Relaxed surfaces of CsCr5S8 (C2/m)

Miller indices refer to the conventional cell with roughly a = 17.9 Å, b = 3.5 Å, c = 8.7 Å, beta = 104.6°. A slab's termination, or an adsorbate's site, needn't be the most stable one. Unless it was free, the lattice is the bulk crystal's, which may come from another functional.

A (001) slab with CO added as an adsorbate (1 C, 20 Cr, 4 Cs, 1 O and 32 S atoms), relaxed in r2SCAN with the first 34 atoms held:
58
Lattice="7.0326 0 0 0 18.0702 0 0 0 24.8891" pbc="T T F"
Cs 0.005 0.338 6.941
Cs 1.75 9.374 6.943
S 1.747 3.425 7.092
S 5.284 3.411 7.098
S 3.507 12.445 7.097
S 0.01 12.461 7.093
Cr 3.515 3.96 8.45
Cr 7.031 3.994 8.465
Cr 1.761 13.031 8.464
Cr 5.273 12.994 8.451
S 3.517 8.22 9.791
S 7.031 8.218 9.792
S 1.76 17.254 9.791
S 5.274 17.254 9.791
S 0.001 2.189 9.946
S 3.515 2.179 9.944
S 1.762 5.118 9.857
S 5.269 5.113 9.857
S 1.758 11.227 9.948
S 5.275 11.211 9.942
S 3.519 14.15 9.858
S 7.031 14.152 9.856
Cr 1.759 7.245 11.028
Cr 5.273 7.231 11.017
Cr 0 16.27 11.021
Cr 3.518 16.276 11.024
Cr 1.762 1.159 11.195
Cr 5.271 1.159 11.194
Cr 0 10.194 11.195
Cr 3.516 10.194 11.195
Cr 0 4.117 11.368
Cr 3.515 4.111 11.365
Cr 5.273 13.142 11.361
Cr 1.76 13.157 11.372
S 3.517 0.139 12.446
S 7.032 0.13 12.444
S 1.758 9.178 12.449
S 5.274 9.157 12.435
S 0.005 6.23 12.536
S 3.512 6.233 12.531
S 1.764 15.274 12.53
S 5.27 15.27 12.529
S 1.758 3.134 12.6
S 5.274 3.137 12.598
S 0.002 12.171 12.598
S 3.515 12.169 12.598
Cr 1.759 7.392 13.919
Cr 0.002 16.39 13.924
Cr 3.516 16.423 13.938
Cr 5.27 7.24 13.975
C 5.301 5.709 15.213
S 0.014 7.926 15.316
S 3.497 7.926 15.316
S 5.284 16.949 15.298
S 1.749 16.968 15.292
Cs 5.274 10.99 15.417
Cs 7.01 1.956 15.469
O 5.327 4.869 15.98

A (001) slab with CO added as an adsorbate (1 C, 20 Cr, 4 Cs, 1 O and 32 S atoms), relaxed in r2SCAN with the first 34 atoms held:
58
Lattice="7.0326 0 0 0 18.0702 0 0 0 24.8891" pbc="T T F"
Cs 0.005 0.338 6.941
Cs 1.75 9.374 6.943
S 1.747 3.425 7.092
S 5.284 3.411 7.098
S 3.507 12.445 7.097
S 0.01 12.461 7.093
Cr 3.515 3.96 8.45
Cr 7.031 3.994 8.465
Cr 1.761 13.031 8.464
Cr 5.273 12.994 8.451
S 3.517 8.22 9.791
S 7.031 8.218 9.792
S 1.76 17.254 9.791
S 5.274 17.254 9.791
S 0.001 2.189 9.946
S 3.515 2.179 9.944
S 1.762 5.118 9.857
S 5.269 5.113 9.857
S 1.758 11.227 9.948
S 5.275 11.211 9.942
S 3.519 14.15 9.858
S 7.031 14.152 9.856
Cr 1.759 7.245 11.028
Cr 5.273 7.231 11.017
Cr 0 16.27 11.021
Cr 3.518 16.276 11.024
Cr 1.762 1.159 11.195
Cr 5.271 1.159 11.194
Cr 0 10.194 11.195
Cr 3.516 10.194 11.195
Cr 0 4.117 11.368
Cr 3.515 4.111 11.365
Cr 5.273 13.142 11.361
Cr 1.76 13.157 11.372
S 3.517 0.138 12.446
S 7.032 0.129 12.443
S 1.758 9.177 12.447
S 5.275 9.162 12.441
S 0 6.236 12.533
S 3.514 6.238 12.531
S 1.763 15.273 12.535
S 5.269 15.27 12.533
S 1.759 3.133 12.598
S 5.273 3.134 12.598
S 0.003 12.17 12.599
S 3.516 12.167 12.595
Cr 1.758 7.394 13.938
Cr 5.271 7.36 13.927
Cr 3.518 16.427 13.94
Cr 7.03 16.395 13.924
S 3.522 7.94 15.293
S 7.022 7.933 15.294
S 1.746 16.971 15.293
S 5.283 16.966 15.298
Cs 7.031 1.98 15.448
Cs 5.257 11.034 15.463
C 1.277 12.832 16.003
O 2.393 12.982 16

A (001) slab (20 Cr, 4 Cs and 32 S atoms), relaxed in r2SCAN with the first 34 atoms held:
56
Lattice="7.0326 0 0 0 18.0702 0 0 0 24.8891" pbc="T T F"
Cs 0.005 0.338 6.941
Cs 1.75 9.374 6.943
S 1.747 3.425 7.092
S 5.284 3.411 7.098
S 3.507 12.445 7.097
S 0.01 12.461 7.093
Cr 3.515 3.96 8.45
Cr 7.031 3.994 8.465
Cr 1.761 13.031 8.464
Cr 5.273 12.994 8.451
S 3.517 8.22 9.791
S 7.031 8.218 9.792
S 1.76 17.254 9.791
S 5.274 17.254 9.791
S 0.001 2.189 9.946
S 3.515 2.179 9.944
S 1.762 5.118 9.857
S 5.269 5.113 9.857
S 1.758 11.227 9.948
S 5.275 11.211 9.942
S 3.519 14.15 9.858
S 7.031 14.152 9.856
Cr 1.759 7.245 11.028
Cr 5.273 7.231 11.017
Cr 0 16.27 11.021
Cr 3.518 16.276 11.024
Cr 1.762 1.159 11.195
Cr 5.271 1.159 11.194
Cr 0 10.194 11.195
Cr 3.516 10.194 11.195
Cr 0 4.117 11.368
Cr 3.515 4.111 11.365
Cr 5.273 13.142 11.361
Cr 1.76 13.157 11.372
S -0.001 0.129 12.443
S 3.517 0.139 12.445
S 1.758 9.177 12.447
S 5.275 9.162 12.443
S 3.516 6.237 12.532
S 7.031 6.235 12.533
S 1.764 15.274 12.532
S 5.27 15.269 12.532
S 1.759 3.134 12.598
S 5.273 3.135 12.598
S 0.002 12.17 12.598
S 3.516 12.168 12.598
Cr 1.759 7.394 13.938
Cr 5.271 7.357 13.928
Cr 0.001 16.392 13.924
Cr 3.517 16.426 13.939
S 3.522 7.944 15.292
S 7.025 7.93 15.296
S 1.749 16.973 15.291
S 5.285 16.96 15.298
Cs 7.028 1.973 15.443
Cs 5.281 11.015 15.451
